Relaxed point defects in Si2ON2 (Cmc21)

Each is one defect in a periodic cell, named by the atoms that it adds and removes. Nearby atoms may have rearranged, and its site needn't be the most stable one. Unless it was free, the lattice is the bulk crystal's, which may come from another functional.

One interstitial F atom (FN32O16Si32, charge +1), loosely relaxed in HSE06:
81
Lattice="8.8849 -5.5014 0 -8.8849 -5.5014 0 0 -5.5014 -9.7122" pbc="T T T"
Si 2.864 -12.95 -9.71
Si 2.866 -7.453 -9.711
O 0.013 -15.376 -9.558
O -4.444 -12.627 -9.469
O 4.441 -12.621 -9.48
O 0.018 -9.866 -9.478
N 2.491 -14.457 -8.95
N -2.49 -14.422 -8.982
N -6.93 -11.707 -8.952
N -1.963 -11.665 -8.973
N 6.944 -11.67 -8.971
N -2.46 -8.907 -8.96
N 1.949 -11.71 -8.949
N 2.51 -8.964 -8.946
Si 5.943 -8.983 -7.352
Si -1.511 -6.438 -7.355
Si 1.566 -11.859 -7.283
Si -1.574 -11.802 -7.305
Si -6.013 -9.099 -7.284
Si -2.869 -9.073 -7.302
Si 2.865 -9.127 -7.278
Si 1.63 -6.356 -7.28
O -0.015 -12.146 -7.053
O -4.432 -9.377 -7.058
F 8.278 -9.552 -7.041
O 4.459 -9.486 -7.019
O 0.036 -6.661 -7.041
N -2.523 -13.047 -6.55
N 7.098 -10.237 -6.572
N 2.465 -13.11 -6.521
N -6.878 -10.368 -6.508
N 1.958 -10.36 -6.52
N -1.944 -10.301 -6.538
N 2.517 -7.615 -6.525
N -2.495 -7.541 -6.538
Si -1.562 -10.168 -4.867
Si -6.023 -7.447 -4.857
Si -2.877 -7.429 -4.859
Si 6.013 -7.408 -4.863
Si 1.58 -10.205 -4.85
Si 2.875 -7.462 -4.847
Si 1.629 -4.709 -4.843
Si -1.521 -4.66 -4.731
O 0.009 -9.864 -4.626
O -4.445 -7.112 -4.645
O 4.446 -7.134 -4.61
O 0.042 -4.392 -4.587
N -1.948 -11.677 -4.119
N 1.949 -11.712 -4.097
N -6.374 -8.954 -4.092
N 2.501 -8.965 -4.097
N -2.48 -8.922 -4.111
N 6.411 -8.918 -4.103
N -1.965 -6.173 -4.109
N 1.966 -6.217 -4.091
Si -2.872 -9.081 -2.444
Si 2.874 -9.108 -2.427
Si -7.305 -6.355 -2.427
Si 1.582 -6.359 -2.422
Si -1.57 -6.332 -2.425
Si 7.317 -6.324 -2.447
Si -2.869 -3.569 -2.423
Si 2.872 -3.602 -2.42
O -0.001 -12.145 -2.197
O -4.437 -9.398 -2.193
O 4.454 -9.398 -2.196
O -0.002 -6.654 -2.212
N 1.988 -10.364 -1.67
N -1.961 -10.325 -1.691
N -6.408 -7.606 -1.661
N -2.497 -7.568 -1.69
N 2.48 -7.61 -1.664
N 6.398 -7.565 -1.684
N 1.968 -4.856 -1.669
N -1.935 -4.813 -1.684
Si -2.874 -7.403 -0.03
Si -7.293 -4.698 -0.012
Si -1.554 -4.66 -0.012
Si 1.589 -4.702 -0.001
Si 7.325 -4.661 -0.039
Si -2.876 -1.917 -0.021

One interstitial F atom (FN32O16Si32, atomic moments summing to 0.8 μB), loosely relaxed in HSE06:
81
Lattice="8.8849 -5.5014 0 -8.8849 -5.5014 0 0 -5.5014 -9.7122" pbc="T T T"
O 0.013 -15.36 -9.69
Si -1.56 -10.193 -9.707
Si 1.589 -10.197 -9.709
Si -2.843 -7.429 -9.71
O -4.458 -12.606 -9.488
O 4.463 -12.638 -9.482
O 0.014 -9.895 -9.468
N -2.52 -14.45 -8.99
N 2.486 -14.451 -8.955
N -6.951 -11.693 -8.955
N -1.962 -11.695 -8.953
N 1.981 -11.698 -8.953
N -2.456 -8.932 -8.95
N 2.496 -8.945 -8.954
N 6.96 -11.678 -8.949
Si -1.564 -11.832 -7.284
Si 1.591 -11.837 -7.285
F 8.342 -9.327 -7.251
Si -6.016 -9.095 -7.287
Si -2.862 -9.091 -7.289
Si 2.895 -9.091 -7.288
Si 6.051 -9.049 -7.31
Si -1.548 -6.377 -7.295
Si 1.595 -6.334 -7.278
O -4.434 -9.381 -7.071
O 4.475 -9.374 -7.061
O 0.013 -12.076 -7.047
O 0.015 -6.624 -7.008
N -2.487 -13.068 -6.522
N 2.481 -13.097 -6.529
N -6.865 -10.362 -6.506
N 6.821 -10.399 -6.466
N -1.963 -10.332 -6.524
N 2.004 -10.343 -6.524
N -2.473 -7.588 -6.521
N 2.491 -7.595 -6.527
Si -1.561 -10.187 -4.861
Si 1.593 -10.192 -4.863
Si -6.022 -7.449 -4.863
Si -2.868 -7.45 -4.85
Si 2.878 -7.444 -4.858
Si 6.027 -7.43 -4.855
Si 1.592 -4.705 -4.857
Si -1.564 -4.695 -4.793
O 0.016 -9.875 -4.644
O -4.443 -7.146 -4.636
O 4.452 -7.136 -4.618
O 0.01 -4.424 -4.623
N -1.946 -11.69 -4.101
N 1.965 -11.698 -4.106
N -6.416 -8.943 -4.094
N -2.474 -8.946 -4.096
N 2.504 -8.949 -4.099
N 6.426 -8.93 -4.085
N -1.972 -6.198 -4.08
N 1.969 -6.204 -4.09
Si -2.884 -9.094 -2.433
Si 2.897 -9.094 -2.433
Si -1.573 -6.352 -2.414
Si 1.579 -6.355 -2.424
Si -7.294 -6.336 -2.437
Si 7.317 -6.327 -2.431
Si -2.84 -3.579 -2.415
Si 2.85 -3.593 -2.428
O 0.01 -12.108 -2.203
O -4.459 -9.39 -2.214
O 4.473 -9.381 -2.197
O 0.002 -6.669 -2.2
N 2.032 -10.36 -1.677
N -2.007 -10.35 -1.675
N -6.42 -7.598 -1.667
N -2.497 -7.589 -1.671
N 2.497 -7.596 -1.667
N 6.436 -7.585 -1.66
N -1.938 -4.838 -1.665
N 1.955 -4.848 -1.668
Si -2.886 -7.431 -0.006
Si 2.884 -7.448 0.001
Si -7.298 -4.687 -0.028
Si 7.319 -4.668 -0.024
Si 2.854 -1.936 -0.002

One interstitial F atom (FN32O16Si32, charge -1), loosely relaxed in HSE06:
81
Lattice="8.8849 -5.5014 0 -8.8849 -5.5014 0 0 -5.5014 -9.7122" pbc="T T T"
Si 2.827 -12.908 -9.693
Si 1.562 -10.148 -9.694
O -0.03 -15.481 -9.553
O -4.425 -12.603 -9.52
O 4.415 -12.629 -9.497
O -0.016 -9.829 -9.51
N -2.566 -14.492 -9.021
N 2.434 -14.413 -8.954
N -1.93 -11.704 -8.999
N 6.899 -11.719 -8.971
N -2.527 -8.968 -8.981
N -6.895 -11.66 -8.948
N 1.942 -11.646 -8.915
N 2.492 -8.904 -8.943
F -0.465 -13.428 -7.966
Si -1.352 -12.049 -7.365
Si -2.878 -9.168 -7.3
Si -6.053 -9.06 -7.289
Si 6.079 -9.082 -7.317
Si 2.935 -9.025 -7.279
Si -1.584 -6.377 -7.308
Si 1.576 -6.315 -7.288
Si 1.623 -11.744 -7.222
O -4.481 -9.375 -7.086
O 4.499 -9.325 -7.073
O 0.004 -6.665 -7.095
O 0.101 -11.637 -6.715
N -2.018 -10.435 -6.58
N 6.922 -10.375 -6.55
N -2.479 -7.635 -6.553
N -2.448 -13.109 -6.521
N 2.47 -13.063 -6.519
N -6.957 -10.308 -6.523
N 2.143 -10.282 -6.475
N 2.51 -7.533 -6.517
Si -1.559 -10.226 -4.951
Si 1.584 -10.145 -4.864
Si -2.861 -7.479 -4.888
Si -6.023 -7.412 -4.856
Si 6.031 -7.436 -4.886
Si -1.6 -4.703 -4.881
Si 1.553 -4.659 -4.856
Si 2.881 -7.399 -4.844
O 0.005 -9.824 -4.659
O -4.437 -7.154 -4.643
O 4.458 -7.11 -4.617
O -0.027 -4.389 -4.621
N -1.924 -11.711 -4.121
N 1.98 -11.649 -4.09
N -2.48 -8.982 -4.139
N 6.375 -8.958 -4.118
N -6.442 -8.904 -4.092
N 2.464 -8.888 -4.076
N -1.969 -6.212 -4.125
N 1.974 -6.148 -4.087
Si -2.87 -9.107 -2.475
Si -1.591 -6.344 -2.453
Si 7.31 -6.347 -2.454
Si 2.853 -9.052 -2.418
Si -7.308 -6.312 -2.432
Si 1.567 -6.306 -2.424
Si -2.877 -3.59 -2.448
Si 2.854 -3.566 -2.431
O 0.005 -12.138 -2.203
O -4.456 -9.389 -2.241
O 4.427 -9.366 -2.195
O -0.008 -6.621 -2.226
N -1.99 -10.359 -1.699
N 1.961 -10.314 -1.669
N -6.401 -7.563 -1.669
N -2.485 -7.606 -1.71
N 2.457 -7.555 -1.651
N 6.399 -7.594 -1.686
N -1.978 -4.843 -1.694
N 1.954 -4.809 -1.653
Si -2.847 -7.446 -0.03
Si -7.328 -4.674 -0.006
Si -1.591 -4.701 -0.014
Si 7.27 -4.716 -0.031
Si -2.895 -1.96 -0.015
Si 2.885 -1.906 -0.004
